Relaxed structures: Pmn21 TaIrTe4(001) on P63cm GdInO3(11-20)

3 cells of TaIrTe4(001) on 1 of GdInO3(11-20), with [100] along [1-100]; the film is strained by −1.9% and −4.4% in the plane and +4.1% along its normal. The learned potential PET-MAD placed the film on the substrate, for up to three pairs of terminations. DFT then relaxed up to 6 Å on each side of the interface, with the rest of the substrate held and the rest of the film rigid, and the same atoms of each slab alone.

The interface (36 Gd, 36 In, 12 Ir, 108 O, 12 Ta and 48 Te atoms), relaxed in r2SCAN+rVV10:
252
Lattice="10.9525 0 0 0 12.2973 0 0 0 44.8" pbc="T T F"
O 0.003 7.527 6.876
O 3.524 11.443 7.02
O 7.435 11.443 7.022
O 3.769 7.412 7.06
O 7.191 7.411 7.059
In 3.654 9.431 7.136
In 7.307 9.431 7.138
In 0.005 9.548 7.13
O 0.003 11.552 7.166
Gd 1.866 0.413 8.125
Gd 9.09 0.413 8.125
O 1.835 2.772 8.06
O 9.123 2.772 8.062
O 5.478 3.892 8.094
Gd 5.479 6.188 8.094
Gd 1.792 6.724 8.124
Gd 9.167 6.723 8.124
O 1.825 9.138 8.161
O 9.137 9.137 8.162
O 5.479 9.775 8.168
Gd 5.478 12.138 8.172
O 0.003 5.42 8.832
In 0.002 3.266 8.932
In 3.65 3.323 8.938
In 7.306 3.324 8.938
O 3.878 1.168 8.98
O 7.076 1.169 8.979
O 3.415 5.459 9.111
O 7.542 5.459 9.111
O 0.002 1.105 9.243
O 5.477 7.318 9.98
O 2.017 11.567 10.065
O 8.938 11.568 10.064
O 1.647 7.374 10.245
O 9.309 7.374 10.246
In 5.478 9.425 10.225
In 1.832 9.492 10.214
In 9.124 9.492 10.214
O 5.479 11.514 10.351
O 3.65 2.997 11.122
O 7.303 2.997 11.122
O 0 3.683 11.112
Gd 0.001 0.019 11.171
Gd 3.659 0.497 11.169
Gd 7.295 0.497 11.169
Gd 0.001 6.076 11.161
Gd 3.638 6.527 11.164
Gd 7.316 6.528 11.164
O 3.647 9.078 11.175
O 7.309 9.077 11.174
O 0.001 9.889 11.172
O 5.476 5.388 12.008
O 1.672 1.216 12.103
O 9.28 1.216 12.103
In 1.826 3.312 12.192
In 5.476 3.312 12.19
In 9.126 3.312 12.192
O 1.984 5.388 12.283
O 8.968 5.388 12.283
O 5.476 1.216 12.368
O 0 7.364 13.069
In 0 9.46 13.246
In 3.65 9.46 13.245
In 7.303 9.46 13.245
O 3.492 11.536 13.154
O 7.461 11.536 13.154
O 3.804 7.364 13.334
O 7.149 7.364 13.334
O 0 11.536 13.429
Gd 1.825 0.435 14.299
Gd 9.127 0.435 14.299
O 1.825 2.973 14.299
O 9.127 2.973 14.299
O 5.476 3.688 14.299
Gd 5.476 6.125 14.299
Gd 1.825 6.583 14.299
Gd 9.127 6.583 14.299
O 1.825 9.122 14.299
O 9.127 9.122 14.299
O 5.476 9.837 14.299
Gd 5.476 12.274 14.299
O 0 5.388 15.17
O 3.804 1.216 15.265
O 7.149 1.216 15.265
In 0 3.312 15.352
In 3.65 3.312 15.354
In 7.303 3.312 15.354
O 3.492 5.388 15.445
O 7.461 5.388 15.445
O 0 1.216 15.53
O 5.476 7.364 16.23
O 1.984 11.536 16.315
O 8.968 11.536 16.315
In 1.826 9.46 16.407
In 5.476 9.46 16.408
In 9.126 9.46 16.407
O 1.672 7.364 16.495
O 9.28 7.364 16.495
O 5.476 11.536 16.591
Gd 3.651 0.435 17.461
Gd 7.302 0.435 17.461
O 3.651 2.973 17.461
O 7.302 2.973 17.461
O 0 3.688 17.461
Gd 0 6.125 17.461
Gd 3.651 6.583 17.461
Gd 7.302 6.583 17.461
O 3.651 9.122 17.461
O 7.302 9.122 17.461
O 0 9.837 17.461
Gd 0 12.274 17.461
O 5.476 5.388 18.331
O 1.672 1.216 18.427
O 9.28 1.216 18.427
In 1.826 3.312 18.515
In 5.476 3.312 18.514
In 9.126 3.312 18.515
O 1.984 5.388 18.607
O 8.968 5.388 18.607
O 5.476 1.216 18.692
O 0 7.364 19.392
O 3.492 11.536 19.477
O 7.461 11.536 19.477
In 0 9.46 19.57
In 3.65 9.46 19.568
In 7.303 9.46 19.568
O 3.804 7.364 19.657
O 7.149 7.364 19.657
O 0 11.537 19.733
Gd 1.834 0.389 20.609
Gd 9.118 0.389 20.609
O 1.833 2.932 20.612
O 9.12 2.931 20.612
O 5.476 3.701 20.617
Gd 5.476 6.135 20.605
Gd 1.823 6.641 20.607
Gd 9.13 6.641 20.607
O 1.826 9.156 20.648
O 9.126 9.156 20.648
Gd 5.476 12.22 20.611
O 5.476 9.823 20.653
O 0 5.335 21.459
O 3.827 1.228 21.576
O 7.126 1.228 21.576
In 0 3.257 21.614
In 3.646 3.332 21.637
In 7.307 3.332 21.637
O 3.467 5.401 21.736
O 7.486 5.401 21.736
O 0 1.161 21.833
O 5.476 7.299 22.507
O 2.05 11.574 22.657
O 8.902 11.574 22.657
O 1.597 7.338 22.79
O 9.355 7.338 22.79
In 5.476 9.419 22.847
In 1.826 9.459 22.846
In 9.127 9.459 22.846
O 5.476 11.546 22.932
Gd 0 5.98 23.636
Gd 3.68 0.512 23.688
Gd 7.273 0.512 23.688
O 3.663 2.955 23.721
O 7.291 2.955 23.721
O 0.001 3.558 23.71
Gd 3.622 6.577 23.682
Gd 7.33 6.577 23.682
O 0 9.99 23.74
Gd 0 12.286 23.721
O 3.646 8.958 23.766
O 7.307 8.958 23.766
O 5.476 5.398 24.584
O 1.971 5.317 24.743
O 8.981 5.316 24.744
O 1.712 1.18 24.804
O 9.242 1.18 24.805
In 1.831 3.256 24.783
In 9.123 3.256 24.783
In 5.477 3.359 24.788
O 5.477 1.256 25.006
Te 0.01 6.661 27.13
Te 3.654 6.656 27.135
Te 7.319 6.656 27.135
Te 0.009 0.298 27.239
Te 3.657 0.303 27.229
Te 7.313 0.303 27.229
Te 1.829 3.493 27.744
Te 5.485 3.506 27.749
Te 9.142 3.493 27.744
Te 1.838 9.638 27.772
Te 5.485 9.626 27.766
Te 9.133 9.637 27.772
Ta 1.834 6.023 29.085
Ta 5.485 6.025 29.086
Ta 9.137 6.023 29.085
Ir 1.835 11.981 29.118
Ir 5.485 11.975 29.099
Ir 9.134 11.98 29.118
Ir 0.009 8.365 29.21
Ir 3.661 8.361 29.215
Ir 7.309 8.361 29.215
Ta 0.01 1.981 29.284
Ta 3.656 1.986 29.275
Ta 7.315 1.986 29.275
Te 0.009 10.689 30.537
Te 3.665 10.692 30.529
Te 7.305 10.692 30.529
Te 0.01 4.533 30.678
Te 3.658 4.534 30.677
Te 7.313 4.534 30.677
Te 1.833 7.735 31.099
Te 5.485 7.732 31.104
Te 9.137 7.735 31.099
Te 1.837 1.341 31.232
Te 5.486 1.339 31.217
Te 9.135 1.341 31.231
Te 1.833 3.924 34.119
Te 5.484 3.924 34.119
Te 9.135 3.924 34.119
Te 1.834 10.284 34.165
Te 5.485 10.284 34.165
Te 9.136 10.284 34.165
Te 0.009 7.057 34.59
Te 3.66 7.057 34.59
Te 7.311 7.057 34.59
Te 0.011 0.938 34.773
Te 3.662 0.938 34.773
Te 7.312 0.938 34.773
Ta 0.008 4.552 36.063
Ta 3.659 4.552 36.063
Ta 7.309 4.552 36.063
Ir 0.009 10.898 36.055
Ir 3.66 10.898 36.055
Ir 7.311 10.898 36.055
Ir 1.835 2.197 36.208
Ir 5.486 2.197 36.208
Ir 9.137 2.197 36.208
Ta 1.831 8.533 36.168
Ta 5.482 8.533 36.168
Ta 9.133 8.533 36.168
Te 1.835 12.152 37.524
Te 5.486 12.152 37.524
Te 9.136 12.152 37.524
Te 1.832 6.024 37.655
Te 5.483 6.024 37.655
Te 9.134 6.024 37.655
Te 0.012 2.838 38.099
Te 3.663 2.838 38.099
Te 7.313 2.838 38.099
Te 0.01 9.148 38.12
Te 3.661 9.148 38.12
Te 7.312 9.148 38.12

The strained slab of Pmn21 TaIrTe4(001) alone (12 Ir, 12 Ta and 48 Te atoms), relaxed in r2SCAN+rVV10:
72
Lattice="10.9525 0 0 0 12.2973 0 0 0 24" pbc="T T F"
Te 0.013 6.65 6.436
Te 3.663 6.648 6.436
Te 7.315 6.648 6.437
Te 0.012 0.332 6.549
Te 3.663 0.332 6.55
Te 7.315 0.332 6.55
Te 1.838 3.49 6.934
Te 5.489 3.488 6.935
Te 9.14 3.49 6.934
Te 1.838 9.633 7.076
Te 5.489 9.633 7.078
Te 9.14 9.633 7.076
Ta 1.838 5.982 8.387
Ta 5.489 5.982 8.386
Ta 9.14 5.982 8.387
Ir 1.837 11.964 8.411
Ir 5.489 11.965 8.411
Ir 9.14 11.963 8.411
Ir 0.013 8.36 8.503
Ir 3.662 8.358 8.503
Ir 7.315 8.358 8.503
Ta 0.013 2.06 8.564
Ta 3.663 2.06 8.564
Ta 7.315 2.06 8.564
Te 0.013 10.69 9.826
Te 3.663 10.69 9.824
Te 7.314 10.69 9.825
Te 0.012 4.555 10.004
Te 3.663 4.556 10.003
Te 7.314 4.557 10.002
Te 1.838 7.728 10.384
Te 5.489 7.729 10.383
Te 9.14 7.728 10.384
Te 1.838 1.361 10.501
Te 5.489 1.362 10.5
Te 9.14 1.361 10.501
Te 1.836 3.961 13.435
Te 5.487 3.961 13.435
Te 9.138 3.961 13.435
Te 1.837 10.32 13.481
Te 5.488 10.32 13.481
Te 9.139 10.32 13.481
Te 0.012 7.094 13.906
Te 3.663 7.094 13.906
Te 7.314 7.094 13.906
Te 0.013 0.975 14.089
Te 3.664 0.975 14.089
Te 7.315 0.975 14.089
Ta 0.011 4.589 15.379
Ta 3.661 4.589 15.379
Ta 7.312 4.589 15.379
Ir 0.012 10.935 15.371
Ir 3.663 10.935 15.371
Ir 7.314 10.935 15.371
Ir 1.838 2.234 15.524
Ir 5.489 2.234 15.524
Ir 9.14 2.234 15.524
Ta 1.834 8.57 15.485
Ta 5.485 8.57 15.485
Ta 9.136 8.57 15.485
Te 1.837 12.189 16.84
Te 5.488 12.189 16.84
Te 9.139 12.189 16.84
Te 1.835 6.061 16.971
Te 5.486 6.061 16.971
Te 9.136 6.061 16.971
Te 0.014 2.875 17.415
Te 3.665 2.875 17.415
Te 7.316 2.875 17.415
Te 0.013 9.185 17.437
Te 3.664 9.185 17.437
Te 7.314 9.185 17.437
